Relaxed structures from a DFT study of CH2CC adsorbed on Al-terminated RuAl(100)

They can include metastable forms and reference structures, such as a clean host or a free molecule. Learned potentials proposed many of the starting structures, and made any amorphous part.

A slab (Al48C3H2Ru36), relaxed in rev-vdW-DF2 with the first 48 atoms held:
89
Lattice="10.7907 0 0 -4.1503 9.9606 0 0 0 25" pbc="T T F"
Al 0 0 6
Al 4.15 0.83 6
Al 8.3 1.66 6
Al 1.66 2.49 6
Al 5.81 3.32 6
Al -0.83 4.15 6
Al 3.32 4.98 6
Al 7.471 5.81 6
Al 0.83 6.64 6
Al 4.98 7.471 6
Al -1.66 8.3 6
Al 2.49 9.131 6
Ru 2.075 0.415 7.496
Ru 6.225 1.245 7.496
Ru -0.415 2.075 7.496
Ru 3.735 2.905 7.496
Ru 7.886 3.735 7.496
Ru 1.245 4.565 7.496
Ru 5.395 5.395 7.496
Ru -1.245 6.225 7.496
Ru 2.905 7.056 7.496
Ru 7.055 7.886 7.496
Ru 0.415 8.716 7.496
Ru 4.565 9.546 7.496
Al 0 0 8.993
Al 4.15 0.83 8.993
Al 8.3 1.66 8.993
Al 1.66 2.49 8.993
Al 5.81 3.32 8.993
Al -0.83 4.15 8.993
Al 3.32 4.98 8.993
Al 7.471 5.81 8.993
Al 0.83 6.64 8.993
Al 4.98 7.471 8.993
Al -1.66 8.3 8.993
Al 2.49 9.131 8.993
Ru 2.075 0.415 10.489
Ru 6.225 1.245 10.489
Ru -0.415 2.075 10.489
Ru 3.735 2.905 10.489
Ru 7.886 3.735 10.489
Ru 1.245 4.565 10.489
Ru 5.395 5.395 10.489
Ru -1.245 6.225 10.489
Ru 2.905 7.056 10.489
Ru 7.055 7.886 10.489
Ru 0.415 8.716 10.489
Ru 4.565 9.546 10.489
Al -0.001 0.011 11.973
Al 4.154 0.819 11.965
Al 8.314 1.669 11.977
Al 1.651 2.498 11.99
Al 5.83 3.328 11.975
Al -0.821 4.137 11.989
Al 3.312 4.982 11.991
Al 7.437 5.802 11.969
Al 0.842 6.636 11.984
Al 4.977 7.465 11.972
Al -1.668 8.321 11.961
Al 2.491 9.122 11.97
Ru -1.268 6.232 13.432
Ru 2.076 0.423 13.523
Ru 6.241 1.239 13.524
Ru 3.739 2.9 13.475
Ru 1.237 4.57 13.519
Ru 2.903 7.026 13.529
Ru 7.041 7.888 13.531
Ru 0.416 8.704 13.532
Ru 4.568 9.546 13.517
Ru -0.385 2.104 13.565
Ru 7.91 3.743 13.553
Ru 5.37 5.386 13.561
Al 0.003 0.017 14.791
Al 4.153 0.843 14.767
Al 8.327 1.663 14.794
Al 5.802 3.309 14.781
Al 7.483 5.815 14.783
Al 4.954 7.467 14.803
Al -1.662 8.287 14.769
Al 2.498 9.103 14.783
Al 0.794 6.675 14.892
Al 1.703 2.437 14.971
Al -0.838 4.194 14.979
Al 3.314 4.957 14.986
C 0.788 4.956 15.853
C 1.94 4.305 16.349
C 1.894 3.035 16.995
H 2.814 2.63 17.431
H 0.97 2.767 17.527

A slab (Al48C3H2Ru36), relaxed in rev-vdW-DF2 with the first 48 atoms held:
89
Lattice="10.7907 0 0 -4.1503 9.9606 0 0 0 25" pbc="T T F"
Al 0 0 6
Al 4.15 0.83 6
Al 8.3 1.66 6
Al 1.66 2.49 6
Al 5.81 3.32 6
Al -0.83 4.15 6
Al 3.32 4.98 6
Al 7.471 5.81 6
Al 0.83 6.64 6
Al 4.98 7.471 6
Al -1.66 8.3 6
Al 2.49 9.131 6
Ru 2.075 0.415 7.496
Ru 6.225 1.245 7.496
Ru -0.415 2.075 7.496
Ru 3.735 2.905 7.496
Ru 7.886 3.735 7.496
Ru 1.245 4.565 7.496
Ru 5.395 5.395 7.496
Ru -1.245 6.225 7.496
Ru 2.905 7.056 7.496
Ru 7.055 7.886 7.496
Ru 0.415 8.716 7.496
Ru 4.565 9.546 7.496
Al 0 0 8.993
Al 4.15 0.83 8.993
Al 8.3 1.66 8.993
Al 1.66 2.49 8.993
Al 5.81 3.32 8.993
Al -0.83 4.15 8.993
Al 3.32 4.98 8.993
Al 7.471 5.81 8.993
Al 0.83 6.64 8.993
Al 4.98 7.471 8.993
Al -1.66 8.3 8.993
Al 2.49 9.131 8.993
Ru 2.075 0.415 10.489
Ru 6.225 1.245 10.489
Ru -0.415 2.075 10.489
Ru 3.735 2.905 10.489
Ru 7.886 3.735 10.489
Ru 1.245 4.565 10.489
Ru 5.395 5.395 10.489
Ru -1.245 6.225 10.489
Ru 2.905 7.056 10.489
Ru 7.055 7.886 10.489
Ru 0.415 8.716 10.489
Ru 4.565 9.546 10.489
Al 0.002 0.004 11.985
Al 4.143 0.822 11.974
Al 8.314 1.646 11.963
Al 1.652 2.487 11.981
Al 5.793 3.327 11.963
Al -0.815 4.13 11.978
Al 3.321 4.979 11.981
Al 7.441 5.817 11.971
Al 0.866 6.644 11.96
Al 4.999 7.466 11.978
Al -1.671 8.339 11.98
Al 2.475 9.125 11.971
Ru -1.236 6.25 13.396
Ru 2.071 0.413 13.544
Ru 6.219 1.24 13.511
Ru 3.733 2.91 13.527
Ru 7.884 3.734 13.457
Ru 2.925 7.058 13.517
Ru 4.56 9.541 13.521
Ru -0.428 2.103 13.578
Ru 1.214 4.559 13.566
Ru 5.414 5.396 13.57
Ru 7.097 7.864 13.572
Ru 0.374 8.693 13.578
Al 10.783 -0.001 14.784
Al 4.143 0.839 14.794
Al 8.283 1.676 14.781
Al 1.661 2.48 14.813
Al 5.838 3.316 14.785
Al 3.31 4.983 14.795
Al 0.838 6.627 14.766
Al 5.007 7.478 14.803
Al 2.478 9.123 14.784
Al -0.903 4.186 14.94
Al 7.559 5.765 14.86
Al -1.688 8.338 15.033
C -1.602 5.269 16.476
C -1.815 6.428 16.917
C -1.847 7.841 17.078
H -2.78 8.235 17.508
H -0.988 8.209 17.66

A slab (Al48C3H2Ru36), relaxed in rev-vdW-DF2 with the first 48 atoms held:
89
Lattice="10.7907 0 0 -4.1503 9.9606 0 0 0 25" pbc="T T F"
Al 0 0 6
Al 4.15 0.83 6
Al 8.3 1.66 6
Al 1.66 2.49 6
Al 5.81 3.32 6
Al -0.83 4.15 6
Al 3.32 4.98 6
Al 7.471 5.81 6
Al 0.83 6.64 6
Al 4.98 7.471 6
Al -1.66 8.3 6
Al 2.49 9.131 6
Ru 2.075 0.415 7.496
Ru 6.225 1.245 7.496
Ru -0.415 2.075 7.496
Ru 3.735 2.905 7.496
Ru 7.886 3.735 7.496
Ru 1.245 4.565 7.496
Ru 5.395 5.395 7.496
Ru -1.245 6.225 7.496
Ru 2.905 7.056 7.496
Ru 7.055 7.886 7.496
Ru 0.415 8.716 7.496
Ru 4.565 9.546 7.496
Al 0 0 8.993
Al 4.15 0.83 8.993
Al 8.3 1.66 8.993
Al 1.66 2.49 8.993
Al 5.81 3.32 8.993
Al -0.83 4.15 8.993
Al 3.32 4.98 8.993
Al 7.471 5.81 8.993
Al 0.83 6.64 8.993
Al 4.98 7.471 8.993
Al -1.66 8.3 8.993
Al 2.49 9.131 8.993
Ru 2.075 0.415 10.489
Ru 6.225 1.245 10.489
Ru -0.415 2.075 10.489
Ru 3.735 2.905 10.489
Ru 7.886 3.735 10.489
Ru 1.245 4.565 10.489
Ru 5.395 5.395 10.489
Ru -1.245 6.225 10.489
Ru 2.905 7.056 10.489
Ru 7.055 7.886 10.489
Ru 0.415 8.716 10.489
Ru 4.565 9.546 10.489
Al 0.002 0.014 11.975
Al 4.15 0.825 11.986
Al 8.308 1.671 11.979
Al 1.669 2.453 11.98
Al 5.807 3.316 11.983
Al -0.855 4.138 11.97
Al 3.353 4.983 11.96
Al 7.463 5.803 11.961
Al 0.832 6.662 11.977
Al 4.967 7.469 11.969
Al -1.658 8.322 11.968
Al 2.479 9.129 11.975
Ru 1.261 4.545 13.4
Ru 2.072 0.42 13.544
Ru 6.227 1.247 13.532
Ru 5.409 5.399 13.518
Ru -1.248 6.231 13.464
Ru 7.044 7.886 13.517
Ru 4.558 9.548 13.519
Ru -0.386 2.12 13.567
Ru 3.695 2.904 13.583
Ru 7.901 3.745 13.566
Ru 2.872 7.043 13.555
Ru 0.414 8.683 13.574
Al 10.785 0.011 14.778
Al 4.149 0.81 14.8
Al 8.324 1.666 14.795
Al 5.802 3.325 14.791
Al 3.322 4.993 14.766
Al 7.496 5.825 14.793
Al 4.963 7.464 14.786
Al -1.674 8.29 14.786
Al 2.488 9.13 14.806
Al -0.768 4.228 14.863
Al 0.779 6.581 14.938
Al 1.65 2.444 15.035
C 0.548 5.311 16.473
C 0.796 4.16 16.915
C 1.314 2.845 17.081
H 0.609 2.121 17.514
H 2.25 2.841 17.661

A slab (Al48C3H2Ru36), relaxed in rev-vdW-DF2 with the first 48 atoms held:
89
Lattice="10.7907 0 0 -4.1503 9.9606 0 0 0 25" pbc="T T F"
Al 0 0 6
Al 4.15 0.83 6
Al 8.3 1.66 6
Al 1.66 2.49 6
Al 5.81 3.32 6
Al -0.83 4.15 6
Al 3.32 4.98 6
Al 7.471 5.81 6
Al 0.83 6.64 6
Al 4.98 7.471 6
Al -1.66 8.3 6
Al 2.49 9.131 6
Ru 2.075 0.415 7.496
Ru 6.225 1.245 7.496
Ru -0.415 2.075 7.496
Ru 3.735 2.905 7.496
Ru 7.886 3.735 7.496
Ru 1.245 4.565 7.496
Ru 5.395 5.395 7.496
Ru -1.245 6.225 7.496
Ru 2.905 7.056 7.496
Ru 7.055 7.886 7.496
Ru 0.415 8.716 7.496
Ru 4.565 9.546 7.496
Al 0 0 8.993
Al 4.15 0.83 8.993
Al 8.3 1.66 8.993
Al 1.66 2.49 8.993
Al 5.81 3.32 8.993
Al -0.83 4.15 8.993
Al 3.32 4.98 8.993
Al 7.471 5.81 8.993
Al 0.83 6.64 8.993
Al 4.98 7.471 8.993
Al -1.66 8.3 8.993
Al 2.49 9.131 8.993
Ru 2.075 0.415 10.489
Ru 6.225 1.245 10.489
Ru -0.415 2.075 10.489
Ru 3.735 2.905 10.489
Ru 7.886 3.735 10.489
Ru 1.245 4.565 10.489
Ru 5.395 5.395 10.489
Ru -1.245 6.225 10.489
Ru 2.905 7.056 10.489
Ru 7.055 7.886 10.489
Ru 0.415 8.716 10.489
Ru 4.565 9.546 10.489
Al 4.175 0.842 11.97
Al 8.304 1.664 11.983
Al 1.651 2.527 11.98
Al 5.803 3.309 11.979
Al -0.83 4.156 11.985
Al 3.319 4.967 11.975
Al 7.481 5.812 11.975
Al 0.828 6.62 11.968
Al 4.993 7.472 11.969
Al -1.663 8.279 11.976
Al 2.498 9.139 11.961
Al 6.607 9.958 11.96
Ru 2.06 0.435 13.401
Ru 7.884 3.733 13.532
Ru 1.248 4.561 13.543
Ru 5.402 5.394 13.52
Ru 2.916 7.056 13.517
Ru 0.418 8.71 13.465
Ru 4.551 9.542 13.518
Ru 6.21 1.236 13.566
Ru -0.374 2.077 13.583
Ru 3.706 2.861 13.567
Ru -1.245 6.258 13.574
Ru 7.088 7.897 13.555
Al 8.309 1.655 14.791
Al 5.787 3.315 14.795
Al -0.829 4.17 14.8
Al 3.325 4.971 14.777
Al 7.472 5.81 14.806
Al 0.843 6.652 14.786
Al 4.997 7.478 14.786
Al 2.464 9.117 14.792
Al 6.639 9.948 14.766
Al 4.089 0.753 14.862
Al -1.61 8.359 14.938
Al 1.67 2.537 15.034
C -1.384 9.628 16.472
C 2.521 0.819 16.915
C 2.008 2.135 17.079
H 2.716 2.857 17.51
H 1.072 2.143 17.661

A slab (Al48C3H2Ru36), relaxed in rev-vdW-DF2 with the first 48 atoms held:
89
Lattice="10.7907 0 0 -4.1503 9.9606 0 0 0 25" pbc="T T F"
Al 0 0 6
Al 4.15 0.83 6
Al 8.3 1.66 6
Al 1.66 2.49 6
Al 5.81 3.32 6
Al -0.83 4.15 6
Al 3.32 4.98 6
Al 7.471 5.81 6
Al 0.83 6.64 6
Al 4.98 7.471 6
Al -1.66 8.3 6
Al 2.49 9.131 6
Ru 2.075 0.415 7.496
Ru 6.225 1.245 7.496
Ru -0.415 2.075 7.496
Ru 3.735 2.905 7.496
Ru 7.886 3.735 7.496
Ru 1.245 4.565 7.496
Ru 5.395 5.395 7.496
Ru -1.245 6.225 7.496
Ru 2.905 7.056 7.496
Ru 7.055 7.886 7.496
Ru 0.415 8.716 7.496
Ru 4.565 9.546 7.496
Al 0 0 8.993
Al 4.15 0.83 8.993
Al 8.3 1.66 8.993
Al 1.66 2.49 8.993
Al 5.81 3.32 8.993
Al -0.83 4.15 8.993
Al 3.32 4.98 8.993
Al 7.471 5.81 8.993
Al 0.83 6.64 8.993
Al 4.98 7.471 8.993
Al -1.66 8.3 8.993
Al 2.49 9.131 8.993
Ru 2.075 0.415 10.489
Ru 6.225 1.245 10.489
Ru -0.415 2.075 10.489
Ru 3.735 2.905 10.489
Ru 7.886 3.735 10.489
Ru 1.245 4.565 10.489
Ru 5.395 5.395 10.489
Ru -1.245 6.225 10.489
Ru 2.905 7.056 10.489
Ru 7.055 7.886 10.489
Ru 0.415 8.716 10.489
Ru 4.565 9.546 10.489
Al 0.014 0.008 11.977
Al 4.141 0.838 11.99
Al 8.32 1.668 11.975
Al 1.669 2.477 11.99
Al 5.802 3.322 11.991
Al -0.864 4.141 11.969
Al 3.332 4.976 11.984
Al 7.467 5.804 11.972
Al 0.823 6.661 11.961
Al 4.982 7.462 11.97
Al -1.661 8.312 11.973
Al 2.494 9.119 11.965
Ru 1.223 4.572 13.432
Ru 6.23 1.24 13.476
Ru 3.727 2.909 13.518
Ru 5.393 5.366 13.529
Ru -1.259 6.228 13.531
Ru 2.906 7.043 13.532
Ru 7.058 7.886 13.517
Ru 0.416 8.723 13.523
Ru 4.581 9.539 13.524
Ru 2.106 0.444 13.565
Ru -0.391 2.083 13.553
Ru 7.861 3.726 13.561
Al 0.026 0.003 14.794
Al 8.292 1.649 14.781
Al -0.817 4.155 14.783
Al 7.443 5.807 14.803
Al 0.828 6.627 14.769
Al 4.988 7.442 14.783
Al -1.657 8.317 14.791
Al 2.493 9.144 14.766
Al 3.284 5.014 14.892
Al 4.194 0.777 14.971
Al 1.652 2.534 14.979
Al 5.804 3.298 14.985
C 3.278 3.295 15.853
C 4.432 2.645 16.348
C 4.387 1.375 16.995
H 5.309 0.973 17.429
H 3.466 1.105 17.531
